V2Ni (I4/mcm)

V2Ni was built from Nb2Ni (I4/mcm; itself a constructed crystal) by replacing Nb by V.

Method
r2SCAN: meta-GGA DFT (VASP), gave the structure
PBEsol: plane-wave DFT (Quantum ESPRESSO), relaxed for itself
RPA@r2SCAN: random-phase approximation (VASP), at the r2SCAN geometry
PET-OMat-S: machine-learned potential, relaxed for itself

Computing times, on virtual CPUs of a shared AMD EPYC server
Method | k-points | One run
r2SCAN (VASP) | 10×10×10 | not given
PBEsol (Quantum ESPRESSO) | 10×10×10 | 2.8 min on 8 CPUs
mBEEF (VASP) | 10×10×10 | not given
RPA@r2SCAN (VASP) | n/a | not given
PET-OMat-S | n/a | under 1 s on 1 CPU
One run is the wall time to compute the 6-atom cell from scratch, at fixed geometry with those k-points, plus any analysis of its bands, orbitals and charges, which differs between methods. The RPA's time for a cell covers about twenty starts of its program, on the primitive cell and several k-meshes, which count as one run.

The properties listed below are for a state with no moment on Ni. The RPA's numerical error is about 5 meV per atom in a crystal with a clear gap and 15 in one without, or at times three times that, so it doesn't resolve smaller differences. Its formation energies count from magnetic elements whose own energies can be 0.1 to 0.2 eV per atom off. The density of states is a broadened average over interpolated bands, and can be 20% or more from the value at the Fermi level itself.

Structure
{"space_group": "I4/mcm (No. 140)", "abc_angstrom": [5.737, 5.737, 4.59], "angles": [90, 90, 90], "sites": [["Ni", "4a", 0, 0, 0.25], ["V", "8h", 0.3465, 0.1535, 0]]}

Properties
Method | Formation energy (eV/atom) | Volume per atom (Å³) | Bulk modulus (GPa) | Density of states at E_F (states/eV per atom)
r2SCAN | −0.064 | 12.59 | n/a | 1.04
PBEsol | −0.067 | 12.37 | n/a | 1.15
RPA@r2SCAN | −0.062 | n/a | n/a | n/a
PET-OMat-S | −0.065 | 12.86 | 192 | n/a

It has no band gap in r2SCAN, and the states at the Fermi level are mainly V d.

Stability
At 0 K, PET-OMat-S finds no imaginary vibration in a supercell of 48 atoms.